Relaxed structures: P-6m2 WC(10-11) on Pnma PdGe(011)

4 cells of WC(10-11) on 1 of PdGe(011), with [1-210] along [100]; the film is strained by −0.8% and −4.8% in the plane and +1.5% along its normal. The learned potential PET-MAD placed the film on the substrate, for up to three pairs of terminations. DFT then relaxed up to 6 Å on each side of the interface, with the rest of the substrate held and the rest of the film rigid, and the same atoms of each slab alone.

The interface (28 C, 16 Ge, 16 Pd and 28 W atoms), relaxed in r2SCAN+rVV10:
88
Lattice="5.7658 0 0 0 7.217 0 0 0 38.4" pbc="T T F"
Ge 1.898 0.418 6.918
Ge 0.997 4.028 6.915
Pd 2.859 2.593 7.776
Pd 0.03 6.201 7.769
Pd 0.079 1.876 8.012
Pd 2.811 5.485 8.018
Ge 3.95 0.41 8.701
Ge 4.706 4.018 8.703
Ge 1.784 2.065 9.907
Ge 1.099 5.673 9.906
Pd 5.719 0.582 10.701
Pd 2.931 4.191 10.704
Pd 0.007 3.562 11.034
Pd 2.877 7.171 11.033
Ge 3.948 2.083 11.855
Ge 4.701 5.692 11.855
Ge 1.073 0.2 12.942
Ge 1.816 3.821 12.947
Pd 5.75 2.352 13.757
Pd 2.908 5.932 13.783
Pd 2.836 1.7 14.085
Pd 0.032 5.297 14.131
Ge 4.693 0.239 14.835
Ge 3.976 3.805 14.945
Ge 1.093 1.97 16.053
Ge 1.846 5.465 16.091
Pd 2.913 0.45 16.745
Pd 5.755 4.042 16.995
Pd 0.121 6.982 16.992
Pd 2.843 3.372 17.217
Ge 4.742 1.84 17.927
Ge 3.929 5.671 17.913
W 1.123 3.571 19.663
W 4.046 3.584 19.732
W 5.486 7.126 19.726
W 2.535 7.152 19.691
C 4.043 1.458 20.045
C 1.129 1.518 20.05
C 2.558 5.105 20.08
C 5.455 5.074 20.137
W 2.574 1.973 21.591
W 5.47 1.967 21.605
W 1.14 5.576 21.63
W 4.015 5.582 21.628
C 1.138 3.506 21.929
C 4.015 3.503 21.933
C 2.58 7.131 21.925
C 5.465 7.122 21.949
W 1.136 0.392 23.53
W 4.018 0.395 23.528
W 2.577 3.996 23.529
W 5.461 3.997 23.531
C 2.575 1.925 23.839
C 5.463 1.925 23.845
C 1.137 5.533 23.844
C 4.017 5.536 23.847
W 1.136 2.421 25.433
W 4.019 2.421 25.433
W 2.578 6.03 25.433
W 5.46 6.03 25.433
C 1.136 0.347 25.757
C 4.019 0.347 25.757
C 2.577 3.955 25.757
C 5.46 3.955 25.757
W 2.578 0.845 27.35
W 5.461 0.845 27.35
W 1.136 4.453 27.35
W 4.019 4.453 27.35
C 1.135 2.378 27.669
C 4.018 2.378 27.669
C 2.576 5.987 27.669
C 5.459 5.987 27.669
W 2.577 2.876 29.276
W 5.46 2.876 29.276
W 1.135 6.484 29.276
W 4.018 6.484 29.276
C 2.576 0.807 29.581
C 5.459 0.807 29.581
C 1.135 4.415 29.581
C 4.018 4.415 29.581
W 1.137 1.326 31.173
W 4.019 1.326 31.173
W 2.578 4.935 31.173
W 5.461 4.935 31.173
C 2.575 2.816 31.473
C 5.458 2.816 31.473
C 1.133 6.424 31.473
C 4.016 6.424 31.473

The strained slab of P-6m2 WC(10-11) alone (28 C and 28 W atoms), relaxed in r2SCAN+rVV10:
56
Lattice="5.7658 0 0 0 7.217 0 0 0 25.6" pbc="T T F"
W 1.156 3.599 6.948
W 4.039 3.599 6.948
W 2.598 7.207 6.948
W 5.48 7.207 6.948
C 1.156 1.524 7.214
C 4.039 1.524 7.214
C 2.598 5.133 7.214
C 5.48 5.133 7.214
W 2.598 2.018 8.809
W 5.48 2.018 8.809
W 1.156 5.626 8.809
W 4.039 5.626 8.809
C 1.156 3.554 9.092
C 4.039 3.554 9.092
C 2.598 7.163 9.092
C 5.48 7.163 9.092
W 1.156 0.442 10.708
W 4.039 0.441 10.708
W 2.597 4.05 10.708
W 5.48 4.05 10.708
C 2.598 1.974 11.023
C 5.48 1.974 11.023
C 1.156 5.583 11.023
C 4.039 5.583 11.023
W 1.156 2.473 12.613
W 4.039 2.473 12.613
W 2.598 6.081 12.613
W 5.48 6.081 12.613
C 1.156 0.398 12.937
C 4.039 0.398 12.937
C 2.597 4.006 12.937
C 5.48 4.006 12.937
W 2.598 0.896 14.53
W 5.48 0.896 14.53
W 1.156 4.505 14.53
W 4.039 4.505 14.53
C 1.155 2.43 14.849
C 4.037 2.43 14.849
C 2.596 6.038 14.849
C 5.479 6.038 14.849
W 2.596 2.927 16.457
W 5.479 2.927 16.457
W 1.155 6.535 16.457
W 4.038 6.535 16.457
C 2.596 0.858 16.762
C 5.479 0.858 16.762
C 1.155 4.467 16.762
C 4.037 4.467 16.762
W 1.156 1.378 18.354
W 4.039 1.378 18.354
W 2.598 4.986 18.354
W 5.481 4.986 18.354
C 2.595 2.867 18.653
C 5.478 2.867 18.653
C 1.153 6.476 18.653
C 4.036 6.476 18.653
